Relaxed structures: Pm-3m YPd3(100) on Fm-3m VN(100)

1 cell of YPd3(100) on 2 of VN(100), with [001] along [001]; the film is strained by +0.4% and +0.4% in the plane and −0.4% along its normal. The learned potential PET-MAD placed the film on the substrate, for up to three pairs of terminations. DFT then relaxed up to 6 Å on each side of the interface, with the rest of the substrate held and the rest of the film rigid, and the same atoms of each slab alone.

The interface (12 N, 9 Pd, 12 V and 3 Y atoms), relaxed in r2SCAN+rVV10:
36
Lattice="2.8987 2.8987 0 -2.8987 2.8987 0 0 0 35.84" pbc="T T F"
N -2.894 2.902 6.596
N 0.005 2.902 6.596
V -1.449 1.45 6.844
V 1.45 1.45 6.844
V 0.002 2.895 8.646
V 0.002 5.794 8.646
N -1.445 1.447 8.757
N -1.445 4.346 8.757
N 0 0 10.792
V -1.449 1.449 10.792
V 1.449 1.449 10.792
N 0 2.899 10.792
N -1.429 1.534 12.808
V 0.168 2.899 12.751
V 2.776 2.894 12.816
N -1.432 4.26 12.81
V 1.468 1.554 14.834
N -0.051 2.897 14.824
V 1.476 4.232 14.828
N -2.813 2.892 14.884
V 0.102 2.891 16.748
V 2.883 2.9 16.834
N -1.41 1.457 16.917
N -1.408 4.332 16.921
Pd -1.41 1.45 19.033
Pd -1.41 4.337 19.035
Pd -2.867 2.894 21.07
Y 0.034 2.894 21.077
Pd -1.416 1.444 23.082
Pd -1.416 4.343 23.082
Pd -2.864 2.894 25.095
Y 0.033 2.893 25.088
Pd -1.413 4.345 27.149
Pd -1.413 1.445 27.15
Pd -2.862 2.894 28.985
Y 0.038 2.897 29.225

The strained slab of Pm-3m YPd3(100) alone (9 Pd and 3 Y atoms), relaxed in r2SCAN+rVV10:
12
Lattice="2.8987 2.8987 0 -2.8987 2.8987 0 0 0 24" pbc="T T F"
Pd -1.407 1.442 6.937
Pd -1.405 4.343 6.937
Pd -2.856 2.892 8.905
Y 0.044 2.89 8.87
Pd -1.407 1.441 10.93
Pd -1.406 4.341 10.93
Pd -2.854 2.89 12.933
Y 0.042 2.888 12.926
Pd -1.403 1.44 14.988
Pd -1.404 4.34 14.988
Pd -2.853 2.89 16.823
Y 0.047 2.893 17.063

The interface (12 N, 9 Pd, 12 V and 3 Y atoms), relaxed in r2SCAN+rVV10:
36
Lattice="2.8987 2.8987 0 -2.8987 2.8987 0 0 0 35.84" pbc="T T F"
N -2.894 2.902 6.55
N 0.005 2.902 6.55
V -1.449 1.45 6.799
V 1.45 1.45 6.799
V 0.002 2.895 8.6
V 0.002 5.794 8.6
N -1.445 1.447 8.711
N -1.445 4.346 8.711
N 0 0 10.746
V -1.449 1.449 10.746
V 1.449 1.449 10.746
N 0 2.899 10.746
V -2.786 2.859 12.704
V -0.074 2.857 12.71
N 1.462 1.473 12.816
N 1.461 4.267 12.809
N -2.85 2.892 14.815
N -0.044 2.903 14.814
V 1.446 1.515 14.925
V 1.458 4.279 14.878
V 0.072 2.825 16.732
V -0.028 5.762 16.737
N -1.418 4.276 17.029
N 1.462 4.32 17.008
Pd 1.494 4.267 19.142
Y -1.405 4.266 19.363
Pd 0.043 2.823 21.269
Pd 0.04 5.723 21.269
Y -1.407 4.274 23.325
Pd 1.491 4.274 23.306
Pd 0.043 2.824 25.307
Pd 0.043 5.722 25.307
Pd 1.493 4.276 27.331
Y -1.405 4.275 27.366
Pd 0.045 2.827 29.3
Pd 0.043 5.725 29.3

The strained slab of Pm-3m YPd3(100) alone (9 Pd and 3 Y atoms), relaxed in r2SCAN+rVV10:
12
Lattice="2.8987 2.8987 0 -2.8987 2.8987 0 0 0 24" pbc="T T F"
Y -1.374 4.23 7.046
Pd 1.524 4.229 7.199
Pd 0.075 2.78 9.041
Pd 0.075 5.679 9.041
Y -1.375 4.23 11.079
Pd 1.524 4.23 11.074
Pd 0.075 2.781 13.072
Pd 0.075 5.678 13.071
Y -1.373 4.231 15.131
Pd 1.525 4.232 15.095
Pd 0.077 2.784 17.064
Pd 0.075 5.682 17.064
